Relaxed structures: Pm-3m ZrIr3(110) on I4/mmm Bi2O2Se(103)

3 cells of ZrIr3(110) on 2 of Bi2O2Se(103), with [001] along [010]; the film is strained by +1.0% and −1.5% in the plane and +0.5% along its normal. The learned potential PET-MAD placed the film on the substrate, for up to three pairs of terminations. DFT then relaxed up to 6 Å on each side of the interface, with the rest of the substrate held and the rest of the film rigid, and the same atoms of each slab alone.

The interface (32 Bi, 45 Ir, 32 O, 16 Se and 15 Zr atoms), relaxed in r2SCAN+rVV10:
140
Lattice="3.8845 0 0 0 16.8887 0 0 0 50.4" pbc="T T F"
O 1.914 6.685 7.333
O 3.856 15.13 7.333
Bi 1.919 4.446 7.862
Bi 3.861 12.89 7.862
Se 3.872 1.992 8.127
Se 1.93 10.436 8.127
Bi 3.804 7.522 8.167
Bi 1.862 15.966 8.167
O 3.864 5.377 8.672
O 1.922 13.822 8.672
O 1.933 4.138 10.057
O 3.875 12.583 10.057
Bi 1.938 1.848 10.461
Bi 3.88 10.293 10.461
Se 1.968 7.634 10.691
Se 0.026 16.078 10.691
Bi 3.873 4.982 11.011
Bi 1.931 13.427 11.011
O 3.877 2.798 11.479
O 1.934 11.242 11.479
O 1.942 1.405 12.842
O 0 9.85 12.842
Bi 0 7.597 13.378
Bi 1.942 16.041 13.378
Se 1.942 4.957 13.545
Se 0 13.402 13.545
Bi 0 2.318 13.713
Bi 1.942 10.763 13.713
O 0 0.065 14.248
O 1.942 8.509 14.248
O 0 7.169 15.654
O 1.942 15.614 15.654
Bi 0 4.916 16.189
Bi 1.942 13.361 16.189
Se 1.942 2.277 16.357
Se 0 10.721 16.357
Bi 1.942 8.082 16.524
Bi 0 16.527 16.524
O 1.942 5.829 17.06
O 0 14.274 17.06
O 0 4.489 18.465
O 1.942 12.933 18.465
Bi 0 2.236 19.001
Bi 1.942 10.68 19.001
Se 0 8.041 19.168
Se 1.942 16.485 19.168
Bi 1.942 5.402 19.336
Bi 0 13.846 19.336
O 1.942 3.149 19.871
O 0 11.593 19.871
O 0 1.809 21.277
O 1.942 10.253 21.277
Bi 1.942 8 21.813
Bi 0 16.444 21.813
Se 0 5.361 21.98
Se 1.942 13.805 21.98
Bi 1.942 2.721 22.147
Bi 0 11.166 22.147
O 1.942 0.469 22.683
O 0 8.913 22.683
O 1.945 7.578 24.053
O 3.884 16.17 24.142
Bi 1.949 5.072 24.823
Bi 0.003 8.398 24.78
Se 1.944 10.967 24.797
Bi 3.882 13.924 24.798
Se 0.002 2.75 24.863
Bi 1.941 0.113 24.962
O 0.004 6.195 25.389
O 1.94 14.847 25.447
O 3.877 13.088 26.839
Bi 3.853 11.05 27.109
O 1.948 5.441 27.154
Bi 0.006 6.45 27.646
Se 0.009 16.816 28.286
O 1.944 11.258 28.412
Bi 0.012 2.729 28.89
Bi 0.014 14.134 28.977
O 0.01 5.249 29.433
Se 0.011 8.97 29.541
Zr 1.953 11.094 30.459
Zr 1.955 16.677 30.508
Zr 1.953 5.309 30.562
Ir 1.954 8.09 30.715
Ir 1.954 2.536 30.755
Ir 1.956 13.849 30.774
Ir 0.012 1.162 32.036
Ir 0.012 9.587 32.017
Ir 0.013 12.376 31.969
Ir 0.013 15.231 32.022
Ir 0.012 3.9 32.096
Ir 0.011 6.746 32.084
Ir 1.954 5.335 33.39
Ir 1.954 10.967 33.393
Ir 1.955 16.603 33.369
Zr 1.954 2.521 33.507
Zr 1.954 8.164 33.458
Zr 1.955 13.785 33.466
Ir 0.012 1.118 34.825
Ir 0.012 3.937 34.839
Ir 0.012 6.752 34.828
Ir 0.012 9.572 34.806
Ir 0.012 12.384 34.814
Ir 0.012 15.202 34.816
Ir 1.954 2.531 36.224
Zr 1.954 5.345 36.225
Ir 1.954 8.161 36.224
Zr 1.954 10.975 36.225
Ir 1.954 13.79 36.224
Zr 1.954 16.605 36.225
Ir 0.012 1.125 37.624
Ir 0.012 3.937 37.628
Ir 0.012 6.755 37.624
Ir 0.012 9.567 37.628
Ir 0.012 12.384 37.624
Ir 0.012 15.196 37.628
Zr 1.953 2.534 39.019
Ir 1.956 5.347 39.012
Zr 1.953 8.163 39.019
Ir 1.956 10.976 39.012
Zr 1.953 13.793 39.019
Ir 1.956 16.606 39.012
Ir 0.013 1.11 40.409
Ir 0.012 3.952 40.409
Ir 0.013 6.74 40.409
Ir 0.012 9.582 40.409
Ir 0.013 12.369 40.409
Ir 0.012 15.211 40.409
Ir 1.958 2.534 41.832
Zr 1.955 5.35 41.842
Ir 1.958 8.163 41.832
Zr 1.955 10.98 41.842
Ir 1.958 13.793 41.832
Zr 1.955 16.609 41.842
Ir 0.013 1.166 43.064
Ir 0.015 3.903 43.066
Ir 0.013 6.795 43.064
Ir 0.015 9.533 43.066
Ir 0.013 12.425 43.064
Ir 0.015 15.162 43.066

The strained slab of Pm-3m ZrIr3(110) alone (45 Ir and 15 Zr atoms), relaxed in r2SCAN+rVV10:
60
Lattice="3.8845 0 0 0 16.8887 0 0 0 25.6" pbc="T T F"
Zr 1.955 5.331 6.637
Zr 1.955 10.961 6.637
Zr 1.955 16.59 6.637
Ir 1.955 2.516 6.69
Ir 1.955 8.146 6.69
Ir 1.955 13.775 6.69
Ir 0.013 1.12 7.889
Ir 0.013 3.912 7.889
Ir 0.013 6.75 7.889
Ir 0.013 9.541 7.889
Ir 0.013 12.38 7.889
Ir 0.013 15.171 7.889
Ir 1.955 5.331 9.295
Ir 1.955 10.96 9.295
Ir 1.955 16.59 9.295
Zr 1.955 2.517 9.378
Zr 1.955 8.146 9.378
Zr 1.955 13.776 9.378
Ir 0.013 1.102 10.739
Ir 0.013 3.93 10.739
Ir 0.013 6.732 10.739
Ir 0.013 9.56 10.739
Ir 0.013 12.361 10.739
Ir 0.013 15.189 10.739
Ir 1.955 2.517 12.138
Zr 1.955 5.331 12.139
Ir 1.955 8.146 12.138
Zr 1.955 10.96 12.139
Ir 1.955 13.776 12.138
Zr 1.955 16.59 12.139
Ir 0.013 1.11 13.538
Ir 0.013 3.923 13.541
Ir 0.013 6.74 13.538
Ir 0.013 9.552 13.541
Ir 0.013 12.37 13.538
Ir 0.013 15.182 13.541
Zr 1.954 2.519 14.933
Ir 1.957 5.332 14.926
Zr 1.954 8.148 14.933
Ir 1.957 10.962 14.926
Zr 1.954 13.778 14.933
Ir 1.957 16.591 14.926
Ir 0.014 1.096 16.323
Ir 0.012 3.938 16.323
Ir 0.014 6.725 16.323
Ir 0.012 9.567 16.323
Ir 0.014 12.355 16.323
Ir 0.012 15.197 16.323
Ir 1.958 2.519 17.746
Ir 1.958 8.149 17.746
Ir 1.958 13.778 17.746
Zr 1.956 5.335 17.756
Zr 1.956 10.965 17.756
Zr 1.956 16.595 17.756
Ir 0.013 1.151 18.978
Ir 0.016 3.889 18.98
Ir 0.013 6.781 18.978
Ir 0.016 9.518 18.98
Ir 0.013 12.41 18.978
Ir 0.016 15.148 18.98

The interface (32 Bi, 45 Ir, 32 O, 16 Se and 15 Zr atoms), relaxed in r2SCAN+rVV10:
140
Lattice="3.8845 0 0 0 16.8887 0 0 0 50.4" pbc="T T F"
O 1.914 6.685 7.57
O 3.856 15.13 7.57
Bi 1.919 4.446 8.1
Bi 3.861 12.89 8.1
Se 3.872 1.992 8.364
Bi 3.804 7.522 8.404
Se 1.93 10.436 8.364
Bi 1.862 15.966 8.404
O 3.864 5.377 8.909
O 1.922 13.822 8.909
O 1.933 4.138 10.294
O 3.875 12.583 10.294
Bi 1.938 1.848 10.698
Bi 3.88 10.293 10.698
Se 1.968 7.634 10.928
Se 0.026 16.078 10.928
Bi 3.873 4.982 11.248
Bi 1.931 13.427 11.248
O 3.877 2.798 11.716
O 1.934 11.242 11.716
O 1.942 1.405 13.079
O 0 9.85 13.079
Bi 0 7.597 13.615
Bi 1.942 16.041 13.615
Se 1.942 4.957 13.782
Se 0 13.402 13.782
Bi 0 2.318 13.95
Bi 1.942 10.763 13.95
O 0 0.065 14.485
O 1.942 8.509 14.485
O 0 7.169 15.891
O 1.942 15.614 15.891
Bi 0 4.916 16.427
Bi 1.942 13.361 16.427
Se 1.942 2.277 16.594
Se 0 10.721 16.594
Bi 1.942 8.082 16.761
Bi 0 16.527 16.761
O 1.942 5.829 17.297
O 0 14.274 17.297
O 0 4.489 18.703
O 1.942 12.933 18.703
Bi 0 2.236 19.238
Bi 1.942 10.68 19.238
Se 0 8.041 19.405
Se 1.942 16.485 19.405
Bi 1.942 5.402 19.573
Bi 0 13.846 19.573
O 1.942 3.149 20.108
O 0 11.593 20.108
O 0 1.809 21.514
O 1.942 10.253 21.514
Bi 1.942 8 22.05
Bi 0 16.444 22.05
Se 0 5.361 22.217
Se 1.942 13.805 22.217
Bi 1.942 2.721 22.384
Bi 0 11.166 22.384
O 1.942 0.469 22.92
O 0 8.913 22.92
O 1.966 7.594 24.314
O 0.02 16.073 24.34
Bi 2.004 5.327 24.837
Se 0.024 2.548 24.947
Bi 0.041 13.886 24.93
Se 1.95 10.92 25.038
Bi 1.948 0.242 25.146
Bi 0.015 8.605 25.091
O 0.057 6.223 25.61
O 1.971 14.721 25.727
O 2.025 5.134 27.055
O 0.077 13.277 27.13
Bi 0.091 5.751 27.835
Bi 3.874 11.114 27.918
Bi 1.997 14.201 28.107
Se 0.179 16.638 28.284
Bi 2.294 2.146 28.549
O 0.151 3.729 28.502
O 1.907 12.031 28.635
Se 2.288 8.411 29.076
Ir 0.471 1.009 30.422
Ir 0.491 9.524 30.398
Ir 0.596 12.219 30.446
Ir 0.481 15.187 30.402
Ir 0.577 3.944 30.465
Ir 0.584 6.641 30.451
Ir 2.51 5.283 31.738
Ir 2.468 10.885 31.728
Zr 2.502 13.731 31.748
Ir 2.456 16.539 31.749
Zr 2.475 2.472 31.793
Zr 2.495 8.092 31.825
Ir 0.54 1.062 33.142
Ir 0.535 15.115 33.149
Ir 0.545 3.858 33.181
Ir 0.547 6.678 33.176
Ir 0.537 9.505 33.174
Ir 0.524 12.323 33.16
Zr 2.48 10.912 34.55
Ir 2.477 13.715 34.547
Zr 2.481 16.531 34.547
Ir 2.483 2.458 34.561
Zr 2.489 5.266 34.563
Ir 2.486 8.09 34.577
Ir 0.541 1.055 35.953
Ir 0.54 3.868 35.957
Ir 0.541 6.685 35.953
Ir 0.54 9.497 35.957
Ir 0.541 12.314 35.953
Ir 0.54 15.127 35.957
Zr 2.483 2.461 37.357
Ir 2.483 5.276 37.356
Zr 2.483 8.091 37.357
Ir 2.483 10.906 37.356
Zr 2.483 13.72 37.357
Ir 2.483 16.535 37.356
Ir 0.541 1.063 38.752
Ir 0.541 3.857 38.751
Ir 0.541 6.693 38.752
Ir 0.541 9.487 38.751
Ir 0.541 12.323 38.752
Ir 0.541 15.116 38.751
Zr 2.483 5.276 40.126
Zr 2.483 10.906 40.126
Zr 2.483 16.535 40.126
Ir 2.483 2.46 40.193
Ir 2.483 8.089 40.193
Ir 2.483 13.719 40.193
Ir 0.54 1.058 41.599
Ir 0.541 3.859 41.603
Ir 0.54 6.687 41.599
Ir 0.541 9.489 41.603
Ir 0.54 12.317 41.599
Ir 0.541 15.118 41.603
Ir 2.484 5.271 42.798
Ir 2.484 10.9 42.798
Ir 2.484 16.53 42.798
Zr 2.485 2.461 42.872
Zr 2.485 8.09 42.872
Zr 2.485 13.72 42.872

The strained slab of Pm-3m ZrIr3(110) alone (45 Ir and 15 Zr atoms), relaxed in r2SCAN+rVV10:
60
Lattice="3.8845 0 0 0 16.8887 0 0 0 25.6" pbc="T T F"
Ir 0.656 1.029 6.612
Ir 0.655 3.876 6.612
Ir 0.655 6.658 6.612
Ir 0.655 9.506 6.612
Ir 0.656 12.288 6.612
Ir 0.655 15.135 6.612
Zr 2.598 2.452 7.852
Ir 2.598 5.267 7.87
Zr 2.598 8.082 7.852
Ir 2.597 10.897 7.87
Zr 2.598 13.712 7.852
Ir 2.597 16.526 7.87
Ir 0.655 1.048 9.273
Ir 0.656 3.856 9.273
Ir 0.655 6.677 9.273
Ir 0.656 9.486 9.273
Ir 0.655 12.307 9.273
Ir 0.656 15.115 9.273
Ir 2.597 2.452 10.666
Zr 2.598 5.266 10.681
Ir 2.597 8.081 10.666
Zr 2.598 10.896 10.681
Ir 2.597 13.711 10.666
Zr 2.598 16.526 10.681
Ir 0.655 1.045 12.06
Ir 0.655 3.858 12.064
Ir 0.655 6.675 12.06
Ir 0.655 9.487 12.064
Ir 0.655 12.305 12.06
Ir 0.655 15.117 12.064
Zr 2.597 2.451 13.464
Ir 2.597 5.266 13.463
Zr 2.597 8.081 13.464
Ir 2.597 10.896 13.463
Zr 2.597 13.71 13.464
Ir 2.597 16.526 13.463
Ir 0.655 1.054 14.859
Ir 0.656 3.847 14.858
Ir 0.655 6.683 14.859
Ir 0.656 9.477 14.858
Ir 0.655 12.313 14.859
Ir 0.656 15.106 14.858
Zr 2.598 5.266 16.233
Zr 2.598 10.896 16.233
Zr 2.598 16.525 16.233
Ir 2.598 2.45 16.3
Ir 2.598 8.079 16.3
Ir 2.598 13.709 16.3
Ir 0.655 1.048 17.707
Ir 0.656 3.849 17.71
Ir 0.655 6.677 17.707
Ir 0.656 9.479 17.71
Ir 0.655 12.307 17.707
Ir 0.656 15.108 17.71
Ir 2.598 5.261 18.905
Ir 2.598 10.891 18.905
Ir 2.598 16.52 18.905
Zr 2.6 2.451 18.979
Zr 2.6 8.08 18.979
Zr 2.6 13.71 18.979
